Relaxed crystal structures

PbSnO3 (R3c), relaxed in r2SCAN:
{"group": "R3c", "cell": {"a": 5.784, "c": 14.145}, "sites": [["Pb", "6a", 0, 0, 0.285], ["Sn", "6a", 0, 0, 0.0196], ["O", "18b", 0.1238, 0.3473, 0.0928]]}

Pb2HfSnO6 (R3), relaxed in r2SCAN:
{"group": "R3", "cell": {"a": 5.803, "c": 14.298}, "sites": [["Pb", "3a", 0, 0, 0.28], ["Pb", "3a", 0, 0, 0.7822], ["Hf", "3a", 0, 0, 0.0131], ["Sn", "3a", 0, 0, 0.5115], ["O", "9b", 0.1333, 0.3462, 0.0859], ["O", "9b", 0.6544, 0.8696, 0.5845]]}

Rb2PbSnO3 (R3m), relaxed in r2SCAN:
{"group": "R3m", "cell": {"a": 6.232, "c": 15.005}, "sites": [["Rb", "3a", 0, 0, 0.003], ["Rb", "3a", 0, 0, 0.5034], ["Sn", "3a", 0, 0, 0.2647], ["Pb", "3a", 0, 0, 0.7433], ["O", "9b", 0.4969, 0.5031, -0.0009]]}

K2PbSnO3 (R3m), relaxed in HSE06:
{"group": "R3m", "cell": {"a": 6.156, "c": 14.298}, "sites": [["K", "3a", 0, 0, 0.004], ["K", "3a", 0, 0, 0.5044], ["Sn", "3a", 0, 0, 0.2611], ["Pb", "3a", 0, 0, 0.7477], ["O", "9b", 0.4977, 0.5023, -0.0014]]}

K2PbSnO3 (R3), relaxed in r2SCAN:
{"group": "R3", "cell": {"a": 6.119, "c": 14.224}, "sites": [["K", "3a", 0, 0, 0.004], ["K", "3a", 0, 0, 0.5041], ["Sn", "3a", 0, 0, 0.2602], ["Pb", "3a", 0, 0, 0.7483], ["O", "9b", 0.4457, 0.4516, -0.0014]]}

Na2PbSnO3 (R3), relaxed in r2SCAN:
{"group": "R3", "cell": {"a": 5.814, "c": 13.1}, "sites": [["Na", "3a", 0, 0, 0.005], ["Na", "3a", 0, 0, 0.52], ["Sn", "3a", 0, 0, 0.2499], ["Pb", "3a", 0, 0, 0.7556], ["O", "9b", 0.3957, 0.3946, -0.009]]}
